Relaxed structures from a DFT study of Cl on O's site in amorphous In2O3

They can include metastable forms and reference structures, such as a clean host or a free molecule. Learned potentials proposed many of the starting structures, and made any amorphous part.

A periodic cell (ClIn72O107, charge +1), relaxed in r2SCAN:
180
Lattice="13.4645 0 0 0 13.4645 0 0 0 13.4645" pbc="T T T"
O 2.791 1.982 0.218
O 0.603 4.287 0.167
In 7.126 0.065 0.253
In 10.591 0.98 0.34
O 8.541 1.655 0.339
In 7.766 5.148 0.366
In 13.434 6.471 0.371
In 4.744 3.029 0.503
O 11.481 5.6 0.543
O 12.431 13.315 0.513
O 4.203 7.957 0.643
O 5.595 11.984 0.617
In 10.442 7.584 0.675
In 8.965 10.642 0.675
In 3.895 13.437 0.714
In 3.328 6.059 0.941
O 2.037 12.425 0.92
In 6.357 7.829 0.963
O 12.419 8.081 1.149
O 11.44 2.708 1.199
O 9.914 12.639 1.312
O 8.522 6.965 1.351
O 5.977 5.771 1.462
O 13.029 10.9 1.66
O 10.161 9.429 1.803
O 3.448 4.17 1.962
O 1.999 9.19 1.953
O 8.846 4.359 2.145
O 1.272 5.986 2.107
O 5.974 2.983 2.241
In 1.333 3.889 2.223
In 11.022 4.539 2.237
O 7.201 0.443 2.334
Cl 0.775 1.502 2.316
In 11.769 12.363 2.381
In 8.076 2.473 2.471
In 5.95 11.096 2.535
O 8.03 11.072 2.649
In 1.67 11.202 2.567
O 3.901 0.754 2.707
O 5.925 9.007 2.66
In 12.518 9.204 2.849
In 3.886 8.798 2.934
O 3.867 10.962 3.044
O 9.843 1.456 3.211
In 5.176 4.919 3.186
O 3.789 6.669 3.167
In 8.851 12.987 3.253
O 12.761 3.834 3.414
In 8.525 6.266 3.361
In 5.632 1.199 3.72
In 11.747 1.973 3.813
O 10.546 5.912 3.75
In 9.305 9.74 3.829
O 12.473 0.072 3.907
In 1.838 6.94 3.885
O 10.428 11.661 3.944
O 0.028 7.833 4.204
O 0.146 10.659 4.214
O 5.942 12.441 4.242
O 1.971 12.579 4.215
In 2.444 1.156 4.383
O 6.891 5.6 4.379
O 8.215 8.073 4.354
O 11.127 8.987 4.411
O 7.289 2.232 4.52
O 1.879 3.151 4.563
O 2.692 8.806 4.828
In 3.945 12.003 4.889
O 4.85 3.928 4.997
In 11.619 7.139 5.127
O 4.257 0.717 5.435
In 0.086 12.467 5.364
O 8.564 13.146 5.412
In 0.119 3.976 5.468
O 1.643 5.623 5.539
O 5.609 10.017 5.613
In 6.856 4.066 5.742
In 6.785 8.271 5.771
In 0.671 9.344 5.759
O 11.891 2.628 5.865
In 6.933 11.677 5.928
O 8.609 10.475 5.991
In 10.27 12.003 6.021
In 3.147 4.157 6.054
O 12.372 5.465 6.188
O 1.2 0.608 6.302
In 8.383 1.541 6.292
O 8.931 3.547 6.277
O 5.064 7.348 6.557
In 3.888 9.163 6.631
In 10.658 4.445 6.684
O 10.039 6.618 6.748
O 11.933 13.123 6.715
O 12.868 7.996 6.827
O 3.407 11.424 6.797
O 6.556 2.391 7.1
O 0.507 11.114 7.154
In 4.867 1.164 7.437
In 13.009 1.49 7.408
In 1.217 6.583 7.353
O 1.95 8.56 7.39
O 3.507 2.741 7.502
O 10.822 10.746 7.545
O 0.522 3.476 7.639
O 6.166 12.676 7.602
O 6.938 5.191 7.666
O 7.679 8.39 7.701
O 3.051 5.473 7.881
In 1.945 12.713 7.889
O 8.887 0.741 8.146
In 8.492 6.569 8.148
In 11.602 7.145 8.236
In 9.095 9.841 8.18
In 5.067 6.165 8.261
O 4.621 9.571 8.568
In 12.29 11.78 8.555
O 10.924 5.069 8.733
O 3.692 0.07 8.795
In 4.618 11.593 8.765
O 0.231 0.005 8.904
In 6.868 3.323 8.956
O 0 6.373 9.018
In 1.217 9.59 9.072
O 11.982 2.205 9.18
In 3.036 3.753 9.229
O 10.33 8.387 9.315
In 12.941 4.224 9.354
In 7.351 13.187 9.371
O 2.405 11.256 9.493
O 6.057 1.458 9.608
O 5.168 4.335 9.619
O 8.529 11.354 9.552
In 10.059 1.483 9.709
O 12.81 10.075 9.792
O 8.725 3.258 9.976
O 11.163 12.978 10.03
O 8.388 6.313 10.177
O 4.916 6.829 10.201
O 2.272 8.263 10.287
O 1.456 4.614 10.497
In 4.386 8.765 10.453
O 5.675 12.277 10.571
In 12.803 0.757 10.729
In 9.944 5.022 10.722
O 3.204 2.423 10.763
O 6.45 9.307 10.815
In 4.502 0.791 10.897
In 1.086 6.703 10.922
O 8.553 0.577 11.004
In 11.506 8.889 11.085
O 11.943 4.587 11.155
In 9.633 12.065 11.174
In 5.427 5.3 11.533
In 7.893 8.006 11.484
In 2.252 11.527 11.552
O 12.798 7.405 11.787
O 0.395 12.698 11.774
O 11.011 1.728 11.858
In 8.181 2.59 11.968
O 0.306 2.078 12.067
O 3.91 10.108 12.056
O 3.213 13.206 12.129
In 2.053 3.404 12.234
O 9.86 8.052 12.188
O 10.945 10.732 12.241
In 6.076 10.828 12.209
O 1.016 10.122 12.476
O 6.495 3.743 12.618
O 9.252 4.329 12.563
O 6.757 6.626 12.557
O 8.079 11.918 12.683
In 12.18 3.476 12.844
O 3.825 4.678 12.765
O 5.449 1.14 13.042
O 1.867 6.931 12.96
In 12.838 11.308 13.032
In 1.074 0.557 13.362
In 2.483 8.957 13.351
O 7.333 9.421 13.411

A periodic cell (ClIn72O107, charge +1), relaxed in HSE06:
180
Lattice="13.4645 0 0 0 13.4645 0 0 0 13.4645" pbc="T T T"
O 0.598 4.285 0.143
O 2.784 1.978 0.206
In 7.117 0.071 0.265
In 10.585 0.987 0.344
O 8.535 1.645 0.327
In 7.771 5.156 0.365
In 13.403 6.488 0.379
In 4.743 3.04 0.503
O 12.423 13.316 0.521
O 11.467 5.643 0.562
O 4.187 7.912 0.585
O 5.593 11.998 0.633
In 10.428 7.615 0.677
In 8.881 10.649 0.718
In 3.891 13.461 0.707
In 3.297 6.054 0.931
O 2.039 12.462 0.933
In 6.317 7.821 0.952
O 11.428 2.73 1.142
O 12.404 8.108 1.151
O 8.519 6.966 1.346
O 9.91 12.653 1.33
O 5.981 5.773 1.458
O 13.029 10.914 1.669
O 10.109 9.448 1.787
O 3.426 4.179 1.949
O 2.031 9.231 1.928
O 8.845 4.345 2.121
O 1.234 5.969 2.12
O 5.956 2.984 2.244
In 1.311 3.888 2.179
In 11.012 4.529 2.215
O 7.213 0.458 2.34
Cl 0.775 1.526 2.323
In 11.756 12.36 2.376
In 8.059 2.487 2.487
In 5.923 11.095 2.542
O 5.866 9.017 2.624
In 1.683 11.224 2.561
O 3.902 0.76 2.707
O 8.002 11.086 2.685
In 12.564 9.205 2.852
In 3.854 8.8 2.961
O 3.76 6.672 3.139
O 3.856 10.96 3.09
O 9.837 1.471 3.213
In 5.174 4.924 3.175
In 8.527 6.284 3.349
In 8.854 12.998 3.257
O 12.72 3.792 3.417
In 5.632 1.181 3.708
O 10.538 5.921 3.715
In 9.312 9.737 3.826
O 12.479 0.065 3.888
In 11.723 1.952 3.865
In 1.835 6.893 3.904
O 10.418 11.661 3.949
O 0.05 7.83 4.194
O 0.182 10.647 4.217
O 5.926 12.444 4.249
O 1.969 12.598 4.209
O 6.926 5.532 4.324
In 2.445 1.16 4.378
O 8.19 8.088 4.352
O 11.133 8.958 4.363
O 7.261 2.223 4.528
O 1.866 3.133 4.601
O 2.7 8.762 4.855
In 3.934 12.023 4.903
O 4.837 4.016 5.021
In 11.635 7.121 5.091
O 4.251 0.732 5.435
In 0.089 12.463 5.354
O 8.572 13.163 5.415
In 0.102 3.955 5.471
O 1.633 5.607 5.567
O 5.619 10.04 5.649
In 6.848 4.068 5.739
In 6.831 8.351 5.824
In 0.684 9.333 5.766
O 11.884 2.607 5.885
In 6.936 11.703 5.926
O 8.595 10.489 5.995
In 10.264 12.009 6.017
In 3.13 4.134 6.071
O 12.331 5.435 6.129
O 1.192 0.587 6.314
In 8.357 1.545 6.306
O 8.923 3.535 6.27
O 5.125 7.393 6.603
In 3.902 9.166 6.644
In 10.641 4.436 6.682
O 11.933 13.113 6.695
O 10.041 6.606 6.759
O 12.886 7.955 6.798
O 3.41 11.424 6.795
O 6.537 2.4 7.105
O 0.508 11.118 7.12
In 4.855 1.164 7.437
In 13.005 1.468 7.415
In 1.253 6.591 7.369
O 1.956 8.567 7.407
O 3.514 2.749 7.527
O 10.818 10.768 7.536
O 0.49 3.458 7.629
O 6.172 12.681 7.606
O 6.948 5.189 7.673
O 7.736 8.405 7.727
O 3.077 5.471 7.884
In 1.938 12.697 7.886
In 8.496 6.564 8.144
O 8.866 0.762 8.157
In 11.617 7.128 8.213
In 9.13 9.852 8.21
In 5.084 6.161 8.26
In 12.306 11.763 8.541
O 4.594 9.592 8.59
O 10.941 5.047 8.717
O 3.689 0.06 8.779
In 4.623 11.605 8.764
O 0.226 13.446 8.902
In 6.863 3.306 8.96
O 0.01 6.353 9
In 1.254 9.576 9.107
O 11.983 2.178 9.186
In 3.072 3.767 9.249
In 12.939 4.208 9.338
O 10.396 8.399 9.297
In 7.356 13.184 9.38
O 2.397 11.263 9.502
O 6.053 1.448 9.611
O 5.191 4.34 9.634
O 8.548 11.358 9.564
In 10.062 1.459 9.716
O 12.841 10.064 9.758
O 8.711 3.241 9.981
O 11.165 12.966 10.018
O 8.457 6.341 10.167
O 4.941 6.826 10.195
O 2.284 8.229 10.302
O 1.467 4.611 10.493
In 4.408 8.753 10.456
O 5.688 12.267 10.561
In 12.802 0.731 10.726
In 9.946 4.986 10.701
O 3.222 2.426 10.764
O 6.463 9.294 10.84
In 4.508 0.792 10.894
In 1.072 6.688 10.928
O 8.561 0.569 11.002
O 11.937 4.555 11.135
In 11.52 8.9 11.073
In 9.646 12.062 11.183
In 5.427 5.305 11.546
In 7.904 7.996 11.489
In 2.265 11.54 11.555
O 12.794 7.41 11.77
O 0.415 12.712 11.797
O 11.025 1.692 11.856
In 8.177 2.596 11.977
O 3.917 10.097 12.041
O 0.314 2.062 12.054
O 3.269 13.18 12.125
In 2.056 3.39 12.223
O 9.848 8.133 12.204
In 6.066 10.827 12.21
O 11.018 10.755 12.176
O 9.231 4.339 12.537
O 6.768 6.622 12.55
O 1.044 10.147 12.49
O 6.495 3.75 12.623
O 8.086 11.923 12.699
In 12.202 3.445 12.809
O 3.824 4.675 12.76
O 1.827 6.931 12.976
In 12.856 11.314 13.039
O 5.45 1.152 13.058
In 2.491 8.948 13.336
In 1.044 0.568 13.39
O 7.273 9.44 13.443
